Relaxed structures from a DFT study of gaseous In(dmp); name: (3-dimethylaminopropyl)indium

They can include metastable forms and fragments. An ion may have rearranged or come apart. Learned potentials proposed many of the starting structures.

The neutral form of In(dmp) (5 C, 12 H, 1 In and 1 N atoms, singlet), relaxed in ωB97X-D3(BJ):
19
pbc="F F F"
In -0.405 -2.056 -1.236
C 1.099 -0.541 -1.956
C 1.392 0.519 -0.888
C 0.117 0.957 -0.17
N -0.598 -0.177 0.441
C -1.974 0.17 0.786
C 0.107 -0.71 1.606
H 0.634 -0.057 -2.838
H 2.033 -1 -2.325
H 2.115 0.131 -0.149
H 1.865 1.432 -1.299
H 0.323 1.733 0.596
H -0.568 1.404 -0.91
H -2.51 0.502 -0.116
H -2.019 0.981 1.54
H -2.491 -0.715 1.186
H 1.111 -1.055 1.319
H 0.216 0.052 2.403
H -0.448 -1.569 2.009

The cation of In(dmp) (5 C, 12 H, 1 In and 1 N atoms, charge +1, doublet), relaxed in ωB97X-D3(BJ):
19
pbc="F F F"
In 1.129 -0.787 1.847
C 2.384 0.079 0.149
C 1.406 0.187 -1.007
C 0.035 0.742 -0.599
N -0.651 -0.117 0.399
C -1.721 0.626 1.091
C -1.198 -1.339 -0.223
H 2.716 1.041 0.569
H 3.232 -0.603 0.004
H 1.297 -0.784 -1.514
H 1.829 0.873 -1.762
H -0.61 0.869 -1.485
H 0.166 1.736 -0.143
H -1.299 1.502 1.604
H -2.202 -0.025 1.835
H -2.488 0.972 0.377
H -1.675 -1.963 0.547
H -0.398 -1.922 -0.701
H -1.951 -1.088 -0.99
